Relaxed surfaces of La5Bi3Sb2Au2 (I4/mmm)

Miller indices refer to the conventional cell with roughly a = 4.6 Å, c = 35.1 Å. A slab's termination, or an adsorbate's site, needn't be the most stable one. Unless it was free, the lattice is the bulk crystal's, which may come from another functional.

A (001) slab (2 Au, 3 Bi, 5 La and 2 Sb atoms), relaxed in RPBE with the first 8 atoms held:
12
Lattice="4.8079 0 0 0 4.8079 0 0 0 29.7183" pbc="T T F"
Sb 2.404 2.404 6.512
La 0 0 6.686
Au 2.404 0 8.612
Au 0 2.404 8.612
Sb 0 0 10.581
La 2.404 2.404 10.669
La 0 0 13.944
Bi 2.404 2.404 13.978
Bi 0 0 17.269
La 2.404 2.404 17.324
La 0 0 20.52
Bi 2.404 2.404 20.721

A (001) slab with H added as an adsorbate (4 Au, 6 Bi, 1 H, 10 La and 4 Sb atoms), relaxed in RPBE with the first 16 atoms held:
25
Lattice="4.8079 4.8079 0 -4.8079 4.8079 0 0 0 29.7183" pbc="T T F"
Bi -2.404 2.404 6.502
Bi 2.404 2.404 6.502
La 0 0 6.685
La 0 4.808 6.685
Bi 0 0 9.922
La -2.404 2.404 9.922
La 2.404 2.404 9.922
Bi 0 4.808 9.922
Bi -2.404 2.404 13.241
Bi 2.404 2.404 13.241
La 0 0 13.274
La 0 4.808 13.274
La -2.404 2.404 16.549
La 2.404 2.404 16.549
Sb 0 0 16.637
Sb 0 4.808 16.637
Au 0 2.413 18.508
Au -2.403 4.799 18.647
Au 2.403 4.799 18.647
Au 0 7.143 18.678
Sb -2.184 7.214 20.494
Sb 2.184 7.214 20.494
La 0 0.324 20.69
La 0 4.461 20.724
H 0 2.385 21.925

A (001) slab with H added as an adsorbate (4 Au, 6 Bi, 1 H, 10 La and 4 Sb atoms), relaxed in RPBE with the first 16 atoms held:
25
Lattice="4.8079 4.8079 0 -4.8079 4.8079 0 0 0 29.7183" pbc="T T F"
Bi -2.404 2.404 6.502
Bi 2.404 2.404 6.502
La 0 0 6.685
La 0 4.808 6.685
Bi 0 0 9.922
La -2.404 2.404 9.922
La 2.404 2.404 9.922
Bi 0 4.808 9.922
Bi -2.404 2.404 13.241
Bi 2.404 2.404 13.241
La 0 0 13.274
La 0 4.808 13.274
La -2.404 2.404 16.549
La 2.404 2.404 16.549
Sb 0 0 16.637
Sb 0 4.808 16.637
Au 0.146 2.415 18.714
Au 2.396 4.666 18.711
Au -2.411 4.963 18.718
Au -0.151 7.222 18.714
Sb -2.41 2.42 20.37
La -0.015 0.015 20.732
La -0.003 4.82 20.732
Sb 2.388 2.428 21.829
H 2.389 2.441 23.589

A (001) slab with H added as an adsorbate (4 Au, 6 Bi, 1 H, 10 La and 4 Sb atoms), relaxed in RPBE with the first 16 atoms held:
25
Lattice="4.8079 4.8079 0 -4.8079 4.8079 0 0 0 29.7183" pbc="T T F"
Bi -2.404 2.404 6.502
Bi 2.404 2.404 6.502
La 0 0 6.685
La 0 4.808 6.685
Bi 0 0 9.922
La -2.404 2.404 9.922
La 2.404 2.404 9.922
Bi 0 4.808 9.922
Bi -2.404 2.404 13.241
Bi 2.404 2.404 13.241
La 0 0 13.274
La 0 4.808 13.274
La -2.404 2.404 16.549
La 2.404 2.404 16.549
Sb 0 0 16.637
Sb 0 4.808 16.637
Au 0.069 2.345 18.622
Au -2.472 4.889 18.624
Au 2.611 4.855 18.681
Au 0.057 7.429 18.682
La 0.033 4.852 20.382
Sb -2.361 2.46 20.655
La 0.131 0.146 20.796
Sb 2.56 2.569 20.837
H 3.515 3.551 22.177

A (001) slab (4 Au, 6 Bi, 10 La and 4 Sb atoms), relaxed in RPBE with the first 16 atoms held:
24
Lattice="4.8079 4.8079 0 -4.8079 4.8079 0 0 0 29.7183" pbc="T T F"
Bi -2.404 2.404 6.502
Bi 2.404 2.404 6.502
La 0 0 6.685
La 0 4.808 6.685
Bi 0 0 9.922
La -2.404 2.404 9.922
La 2.404 2.404 9.922
Bi 0 4.808 9.922
Bi -2.404 2.404 13.241
Bi 2.404 2.404 13.241
La 0 0 13.274
La 0 4.808 13.274
La -2.404 2.404 16.549
La 2.404 2.404 16.549
Sb 0 0 16.637
Sb 0 4.808 16.637
Au 0.002 2.404 18.592
Au -2.404 4.808 18.592
Au 2.404 4.806 18.592
Au 0 7.213 18.592
La 0 0.001 20.513
La 0 4.809 20.513
Sb -2.404 2.405 20.676
Sb 2.404 2.405 20.67
